Relaxed surfaces of Sr3Ga2O6 (P21/c)

Miller indices refer to the conventional cell with roughly a = 6.7 Å, b = 4.8 Å, c = 11.1 Å, beta = 93.1°. A slab's termination, or an adsorbate's site, needn't be the most stable one. Unless it was free, the lattice is the bulk crystal's, which may come from another functional.

A (100) slab (8 Ga, 24 O and 12 Sr atoms), relaxed in r2SCAN:
44
Lattice="4.7971 0 0 0 11.1039 0 0 0 27.3292" pbc="T T F"
Sr 2.371 1.281 7.889
Sr 0.028 6.833 7.889
O 0.025 1.799 8.072
O 2.373 7.351 8.072
O 0.074 4.927 9.208
O 2.324 10.479 9.208
Ga 4.611 3.132 9.328
Ga 2.585 8.684 9.328
O 2.719 2.963 9.592
O 4.477 8.515 9.592
Sr 2.541 5.494 10.503
Sr 4.654 11.046 10.503
O 0.326 2.394 10.982
O 2.073 7.946 10.982
Ga 2.185 2.34 11.261
Ga 0.213 7.892 11.261
O 2.585 0.733 12.001
O 4.611 6.285 12.001
O 2.459 3.722 12.462
O 4.737 9.274 12.462
Sr 0.051 4.108 12.969
Sr 2.347 9.66 12.969
Sr 2.45 1.824 14.36
Sr 4.746 7.376 14.36
O 0.06 2.209 14.868
O 2.338 7.761 14.868
O 0.187 5.198 15.328
O 2.212 10.75 15.328
Ga 4.584 3.591 16.069
Ga 2.612 9.143 16.069
O 2.725 3.538 16.347
O 4.471 9.09 16.347
Sr 0.143 0.437 16.826
Sr 2.256 5.989 16.826
O 0.32 2.968 17.737
O 2.079 8.52 17.737
Ga 2.212 2.799 18.001
Ga 0.186 8.351 18.001
O 2.473 1.004 18.121
O 4.723 6.556 18.121
O 2.424 4.132 19.257
O 4.772 9.684 19.257
Sr 4.77 4.65 19.44
Sr 2.426 10.202 19.44

A (010) slab (12 Ga, 36 O and 18 Sr atoms), relaxed in r2SCAN with the first 22 atoms held:
66
Lattice="6.6494 0 0 -0.6333 11.0858 0 0 0 28" pbc="T T F"
O 5.799 2.436 12.497
Ga 5.275 7.863 12.586
O 1.206 4.95 12.698
Sr 0 0 12.801
O 2.075 1.978 12.75
Sr 3.773 3.973 12.774
Sr 2.243 7.113 12.827
O 4.81 6.136 12.903
O 3.941 9.108 12.851
Ga 0.741 3.223 13.016
O 0.217 8.65 13.104
O 0.533 3.107 14.896
Ga 0.425 8.765 14.984
O 5.127 0.593 15.097
O 4.258 3.565 15.149
Sr 2.56 1.57 15.173
Sr -0.317 5.543 15.199
O 1.758 7.521 15.25
Sr 3.456 9.516 15.226
O 0.889 10.493 15.302
Ga 5.592 2.32 15.414
O 5.483 7.979 15.503
O 5.819 2.469 7.722
Sr 3.879 3.868 7.946
O 2.153 2.093 8.008
Sr 2.158 7.172 8.026
Sr 6.291 0.148 8.225
Ga 0.75 3.239 8.205
O 1.269 5.004 8.199
O 4.531 6.227 8.269
O 0.113 8.671 8.304
O 3.878 9.197 8.27
Ga 5.099 7.891 8.502
O 0.534 3.08 10.162
Ga 0.426 8.827 10.189
O 5.095 0.612 10.346
Sr 2.526 1.64 10.332
O 4.228 3.568 10.364
Sr -0.12 5.454 10.39
O 1.729 7.566 10.451
Ga 5.572 2.353 10.621
O 5.443 8.013 10.628
Sr 3.303 9.639 10.572
O 0.821 10.536 10.59
O 5.76 2.47 17.372
Sr 3.62 4.096 17.427
O 1.138 4.993 17.41
Ga 5.255 7.896 17.379
O 2.046 2.023 17.549
O 3.911 9.111 17.636
Sr -0.436 10.997 17.61
O 4.778 6.155 17.654
Sr 2.209 7.183 17.668
Ga 0.742 3.284 17.811
O 0.217 8.623 17.838
Ga 5.416 2.348 19.498
O 4.847 0.684 19.731
O 0.43 3.128 19.696
O 4.195 3.655 19.73
Sr 5.975 5.691 19.775
Ga 0.433 8.782 19.795
O 0.953 10.547 19.801
Sr 2.475 1.629 19.974
O 1.837 7.636 19.992
Sr 3.562 9.411 20.054
O 5.502 8.012 20.278
